Relaxed surfaces of CsZrAgS3 (Cmcm)

Miller indices refer to the conventional cell with roughly a = 3.9 Å, b = 15.0 Å, c = 10.3 Å. A slab's termination, or an adsorbate's site, needn't be the most stable one. Unless it was free, the lattice is the bulk crystal's, which may come from another functional.

A (130) slab (8 Ag, 8 Cs, 24 S and 8 Zr atoms), relaxed in r2SCAN+rVV10 with the first 22 atoms held:
48
Lattice="9.6131 0 0 0 10.1257 0 0 0 27.7991" pbc="T T F"
Cs 8.137 7.594 11.658
S 1.974 7.594 11.843
S 5.217 5.372 11.873
S 5.217 9.816 11.873
Zr 2.66 0 12.36
Zr 2.66 5.063 12.36
S 0.104 0.309 12.847
S 0.104 4.754 12.847
S 3.347 2.531 12.877
Cs 6.797 2.531 13.062
Ag 0.905 2.531 13.451
Ag 2.098 7.594 14.348
Cs 5.819 7.594 14.737
S 9.269 7.594 14.922
S 2.9 5.372 14.952
S 2.9 9.816 14.952
Zr 0.343 0 15.439
Zr 0.343 5.063 15.439
S 7.399 0.309 15.927
S 7.399 4.754 15.927
S 1.03 2.531 15.956
Cs 4.48 2.531 16.141
Cs 0.86 7.594 8.438
Ag 6.724 7.594 8.458
S 4.257 7.594 8.624
S 7.421 5.347 8.845
S 7.421 9.842 8.845
S 5.452 2.531 9.14
Zr 5.074 5.071 9.437
Zr 5.074 10.118 9.437
Cs 9.177 2.531 9.664
S 2.435 0.269 9.812
S 2.435 4.794 9.812
Ag 3.239 2.531 10.364
Ag 4.377 7.594 11.131
Ag 8.24 2.531 16.668
Ag 9.377 7.594 17.435
S 0.568 5.331 17.987
S 0.568 9.857 17.987
Cs 3.439 7.594 18.135
Zr 7.542 0.008 18.362
Zr 7.542 5.055 18.362
S 7.165 7.594 18.659
S 5.196 0.284 18.954
S 5.196 4.779 18.954
S 8.359 2.531 19.175
Ag 5.892 2.531 19.341
Cs 2.144 2.531 19.361

A (152) slab (10 Ag, 10 Cs, 30 S and 10 Zr atoms), relaxed in r2SCAN+rVV10 with the first 18 atoms held:
60
Lattice="12.3216 0 0 6.0271 11.2078 0 0 0 26.1163" pbc="T T F"
Ag 5.253 4.036 11.415
S 2.745 4.06 11.366
Cs 13.138 9.671 11.351
Ag 16.644 9.111 12.531
Cs 8.759 3.476 12.595
S 6.83 9.087 12.58
S 9.992 0.247 12.775
S 13.005 6.409 13.04
Zr 0.268 0.455 13.058
S 5.879 5.707 13.076
Zr 3.281 6.058 13.058
S 2.865 0.662 13.342
S 12.053 3.03 13.536
Cs 10.125 8.641 13.521
Ag 2.24 3.006 13.585
Ag 13.631 8.081 14.701
Cs 5.745 2.446 14.766
S 16.139 8.057 14.751
S 7.045 0.576 7.548
S 10.358 6.632 7.72
Cs 3.009 5.362 8.06
S 3.831 2.143 8.543
Ag 8.629 5.022 8.542
Ag 11.065 10.926 8.456
S 6.669 8.335 8.711
Cs 16.274 10.956 8.771
Zr 6.59 2.419 9.077
S 6.081 4.992 9.177
Zr 9.065 7.973 9.167
S 8.97 2.727 9.424
Cs 11.785 4.54 10.316
S 9.867 10.012 10.308
Ag 7.254 10.158 10.285
S 13.001 1.281 10.615
Zr 3.247 1.592 10.821
S 15.984 7.42 10.852
Zr 6.233 7.107 10.979
S 8.76 6.557 11.097
S 5.87 1.631 11.365
S 13.013 10.485 14.751
S 10.123 5.559 15.019
Zr 12.651 5.01 15.137
S 2.899 4.696 15.264
Zr 15.637 10.525 15.296
S 5.883 10.836 15.501
Ag 11.629 1.959 15.832
S 9.017 2.105 15.809
Cs 7.098 7.577 15.8
S 9.913 9.389 16.692
Zr 9.818 4.144 16.949
S 12.803 7.125 16.94
Zr 12.293 9.698 17.04
Cs 2.61 1.161 17.345
S 12.215 3.782 17.406
Ag 10.254 7.095 17.574
S 15.053 9.974 17.573
Ag 7.819 1.191 17.66
Cs 15.875 6.755 18.056
S 8.526 5.485 18.396
S 5.812 0.333 18.568

A (150) slab (10 Ag, 10 Cs, 30 S and 10 Zr atoms), relaxed in r2SCAN+rVV10 with the first 22 atoms held:
60
Lattice="10.1257 0 0 0 12.3216 0 0 0 29.4164" pbc="T T F"
S 5.372 6.443 12.473
S 9.816 6.443 12.473
Ag 2.531 11.013 12.923
Cs 7.594 3.563 12.995
S 2.531 8.505 12.978
S 7.594 0.268 14.036
Cs 2.531 5.21 14.019
Ag 7.594 10.082 14.091
S 0.309 2.33 14.541
S 4.754 2.33 14.541
Zr 0 12.054 14.708
Zr 5.063 12.054 14.708
S 5.372 9.457 14.875
S 9.816 9.457 14.875
Ag 2.531 1.705 15.326
Cs 7.594 6.576 15.397
S 2.531 11.518 15.38
S 7.594 3.282 16.438
Cs 2.531 8.224 16.422
Ag 7.594 0.774 16.493
S 0.309 5.343 16.944
S 4.754 5.343 16.944
Cs 7.594 9.602 8.193
S 7.594 6.512 9.093
Ag 7.594 4.075 9.543
S 0.257 8.612 9.754
S 4.805 8.612 9.754
S 2.531 5.569 9.944
S 5.334 3.533 10.055
S 9.854 3.533 10.055
Zr 5.064 5.965 10.107
Zr 10.125 5.965 10.107
Ag 2.531 8.086 10.491
Cs 7.594 0.572 10.637
Cs 2.531 2.127 11.352
Ag 7.594 7.048 11.55
S 7.594 9.566 11.628
S 0.312 11.673 12.136
S 4.751 11.673 12.136
Zr 0.047 9.142 12.235
Zr 5.015 9.142 12.235
Zr 5.11 2.644 17.181
Zr 10.078 2.644 17.181
S 5.375 0.114 17.281
S 9.813 0.114 17.281
S 2.531 2.221 17.789
Ag 2.531 4.738 17.866
Cs 7.594 9.66 18.064
Cs 2.531 11.214 18.779
Ag 7.594 3.701 18.925
Zr 0.001 5.822 19.309
Zr 5.062 5.822 19.309
S 0.271 8.254 19.362
S 4.791 8.254 19.362
S 7.594 6.218 19.472
S 5.32 3.175 19.662
S 9.868 3.175 19.662
Ag 2.531 7.712 19.874
S 2.531 5.275 20.323
Cs 2.531 2.184 21.223

A (131) slab (8 Ag, 8 Cs, 24 S and 8 Zr atoms), relaxed in r2SCAN+rVV10 with the first 18 atoms held:
48
Lattice="9.6131 0 0 2.3176 10.5835 0 0 0 27.6237" pbc="T T F"
Cs 8.137 4.782 11.577
S 1.974 4.728 11.754
Ag 3.223 10 11.819
S 9.717 1.719 11.889
S 5.217 6.846 12.429
Zr 2.66 7 12.985
S 9.717 7.154 13.542
S 2.9 1.698 14.082
Ag 2.098 4 14.151
S 3.347 9.271 14.216
Cs 6.797 9.218 14.393
Zr 0.343 1.26 14.458
Cs 5.819 3.886 14.523
S 9.269 3.833 14.7
S 7.399 0.823 14.835
Ag 10.518 9.105 14.765
S 2.9 5.95 15.375
Zr 9.956 6.104 15.931
S 5.448 1.157 7.286
Cs 9.243 0.675 8.242
S 7.593 3.529 8.471
Cs 10.557 5.59 8.495
Ag 6.775 5.76 8.456
Zr 5.178 3.059 8.727
S 4.321 5.704 8.677
Ag 6.714 10.222 8.749
S 2.508 2.524 8.996
S 7.471 7.825 9.436
Zr 5.098 7.799 10.198
S 2.467 8.036 10.558
S 5.6 10.186 10.992
Ag 4.382 4.923 11.1
S 5.23 2.59 11.212
Zr 2.599 2.214 11.398
Cs 9.168 10.111 11.39
S 7.408 6.358 16.322
S 0.477 0.733 17.003
Ag 9.396 3.05 17.107
Zr 7.424 0.316 17.201
S 10.398 8.409 17.248
S 7.404 10.455 17.583
Cs 3.372 2.77 17.77
Cs 4.302 8.245 17.754
S 6.96 2.797 18.106
S 10.178 5.118 18.295
Zr 7.713 5.147 18.416
Ag 7.995 8.228 18.486
S 6.824 6.628 19.996

A (010) slab (4 Ag, 4 Cs, 12 S and 4 Zr atoms), relaxed in r2SCAN+rVV10 with the first 10 atoms held:
24
Lattice="3.8539 0 0 0 10.1257 0 0 0 31.5157" pbc="T T F"
Ag 0 2.531 12.664
S 1.927 7.594 12.777
S 0 0.309 13.667
S 0 4.754 13.667
Cs 0 7.594 15.645
Cs 1.927 2.531 15.871
S 1.927 5.372 17.848
S 1.927 9.816 17.848
S 0 2.531 18.739
Ag 1.927 7.594 18.852
Cs 0 2.531 8.506
S 0 5.352 10.182
S 0 9.836 10.182
S 1.927 2.531 11.075
Ag 0 7.594 11.102
Zr 1.927 5.108 11.92
Zr 1.927 10.081 11.92
Zr 0 0.045 19.596
Zr 0 5.018 19.596
Ag 1.927 2.531 20.414
S 0 7.594 20.441
S 1.927 0.29 21.334
S 1.927 4.773 21.334
Cs 1.927 7.594 23.01

A (112) slab (8 Ag, 8 Cs, 24 S and 8 Zr atoms), relaxed in r2SCAN+rVV10 with the first 18 atoms held:
48
Lattice="7.9188 0 0 1.8756 12.5866 0 0 0 28.7454" pbc="T T F"
Cs 1.959 1.097 12.139
Ag 5.788 6.96 12.723
Zr 6.043 3.705 12.869
Zr 6.981 9.999 12.869
Ag 6.298 0.451 13.015
Cs 2.209 6.313 13.599
S 4.815 8.892 13.846
S 3.877 3.097 14.214
S 6.147 12.159 14.204
S 7.271 2.093 14.532
S 6.877 5.617 14.541
S 8.209 8.884 14.899
Cs 2.897 11.464 15.147
Ag 4.85 4.739 15.73
Zr 5.105 1.485 15.876
Zr 6.043 7.778 15.876
Ag 7.236 10.817 16.022
Cs 1.271 4.093 16.606
S 7.614 4.459 8.172
S 8.973 12.438 8.243
Cs 3.15 4.121 8.457
S 5.215 7.076 8.483
Ag 6.998 2.244 8.909
Cs 2.497 9.199 9.073
Ag 6.058 8.799 9.899
Zr 6.733 5.827 9.97
Zr 7.711 12.266 10.21
S 5.652 10.992 10.767
S 5.29 1.876 11.001
S 4.673 5.215 11.348
S 7.849 7.771 11.342
S 8.061 4.122 11.596
S 9.132 11.062 11.85
S 3.892 6.715 16.895
S 3.087 1.068 17.149
S 5.175 10.006 17.403
S 8.351 12.562 17.398
S 5.859 3.314 17.745
S 7.372 6.785 17.978
Zr 5.313 5.51 18.536
Ag 6.966 8.977 18.846
Zr 6.291 11.95 18.776
Cs 2.608 8.578 19.672
Ag 4.15 2.947 19.836
Cs 7.998 1.069 20.288
S 7.809 10.7 20.262
S 4.051 5.339 20.502
S 3.535 0.731 20.573
